Relaxed structures: R-3 CaMgC2O6(21-34) on Pnnm InS(010)

1 cell of CaMgC2O6(21-34) on 4 of InS(010), with [01-1-1] along [101]; the film is strained by +2.1% and −3.3% in the plane and +0.5% along its normal. The learned potential PET-MAD placed the film on the substrate, for up to three pairs of terminations. DFT then relaxed up to 6 Å on each side of the interface, with the rest of the substrate held and the rest of the film rigid, and the same atoms of each slab alone.

The strained slab of R-3 CaMgC2O6(21-34) alone (26 C, 13 Ca, 13 Mg and 78 O atoms), relaxed in r2SCAN+rVV10:
130
Lattice="3.9544 4.4877 0 -7.9088 8.9754 0 0 0 33.6" pbc="T T F"
O 1.405 4.285 6.842
O -3.854 10.02 7.252
O -2.246 8.483 7.376
C 0.847 4.66 7.891
O -0.284 5.323 7.929
C -3.259 9.088 7.858
Ca -5.321 11.542 7.998
Mg -1.509 6.844 8.06
O -3.068 5.649 8.342
O -0.394 2.005 8.545
O 1.337 4.281 9.043
O -6.491 9.802 9.03
O -3.692 8.721 9.067
C 0.24 1.283 9.362
Ca -1.512 3.793 9.421
C -3.659 5.733 9.474
O -4.854 6.191 9.605
Mg -5.557 8.1 9.576
O -3.577 11.77 9.748
O -0.953 7.48 9.879
O -0.227 1.024 10.546
O -3.027 5.275 10.497
O 0.997 6.698 10.613
C -0.24 6.951 10.822
Mg 1.792 4.808 10.909
Ca -2.233 9.203 10.886
C -4.093 11.571 10.911
O -5.32 11.881 11.143
O -0.155 4.015 11.303
O -5.416 8.658 11.493
O -3.391 11.01 11.831
O -0.784 6.729 11.966
O -3.536 7.677 12.12
Ca 1.229 1.419 12.389
Mg -2.713 5.854 12.396
C -4.742 8.017 12.381
C -0.668 3.763 12.452
O -1.885 4.049 12.714
O -0.649 9.534 12.732
O 1.979 5.213 12.932
O 0.043 3.177 13.337
O -5.266 7.768 13.521
O -4.006 13.338 13.628
C 2.662 4.611 13.84
Ca 0.751 6.955 13.86
C -1.163 9.296 13.878
Mg -3.203 11.443 13.86
O -2.402 9.546 14.09
O -5.095 10.631 14.197
O -2.496 6.246 14.382
O -0.472 8.741 14.804
O 2.128 4.357 14.988
O -0.566 5.439 15.094
Mg 0.237 3.544 15.326
C -1.807 5.688 15.306
Ca -3.718 8.031 15.327
C -5.631 10.373 15.344
O 1.038 1.648 15.557
O -1.655 2.732 15.664
O -3.01 11.81 15.848
O -4.94 9.818 16.27
O -2.34 5.434 16.454
O -5.035 6.516 16.561
Ca 3.677 4.621 16.793
C 1.763 6.962 16.811
Mg -0.277 9.108 16.792
C -2.321 11.252 16.773
O 0.524 7.212 17.023
O -2.169 8.297 17.13
O 0.43 3.912 17.315
O -1.5 1.919 17.736
O -2.855 10.998 17.92
O 2.36 3.105 18.027
C 1.119 3.353 18.239
Ca -0.792 5.697 18.26
C -2.705 8.039 18.277
Mg -4.745 10.185 18.259
O -3.945 8.289 18.489
O -6.637 9.373 18.596
O -4.039 4.988 18.781
O -2.014 7.484 19.203
O 0.585 3.099 19.387
O -2.108 4.182 19.494
Mg -1.305 2.286 19.725
C -3.349 4.43 19.706
Ca -5.26 6.774 19.726
C -7.174 9.116 19.744
O 3.45 4.878 19.956
O 0.757 5.963 20.063
O -4.553 10.553 20.247
O -6.483 8.56 20.669
O 0.086 8.685 20.852
O -2.627 9.685 20.873
C -3.842 9.972 21.133
Ca 2.17 3.337 21.2
C 0.238 5.716 21.209
Mg -1.799 7.877 21.188
O -0.974 6.055 21.467
O -3.732 7.007 21.628
O -1.113 2.725 21.741
O 0.915 5.083 22.099
O -4.357 9.732 22.28
O 0.805 1.874 22.477
C -0.426 2.178 22.679
Ca -2.283 4.523 22.711
Mg -6.296 8.939 22.69
C -4.272 6.792 22.774
O -5.503 7.049 22.988
O -4.278 12.731 23.05
O -1.49 8.45 23.089
O -3.55 6.266 23.712
O -0.958 1.988 23.833
Mg 1.045 5.633 24.013
O 0.328 7.539 24.001
C -0.862 8.008 24.122
Ca -3.009 9.936 24.169
C -4.728 12.473 24.242
O -0.813 4.995 24.536
O 2.007 3.955 24.59
O -5.83 9.458 24.56
O -4.085 11.744 25.042
O -1.463 8.103 25.25
Mg -3.014 6.89 25.535
Ca 0.783 2.214 25.552
C -1.255 4.65 25.748
O -4.228 8.425 25.707
C -5.357 9.093 25.721
O -2.253 5.28 26.226
O -0.68 3.72 26.37
O -5.931 9.479 26.756
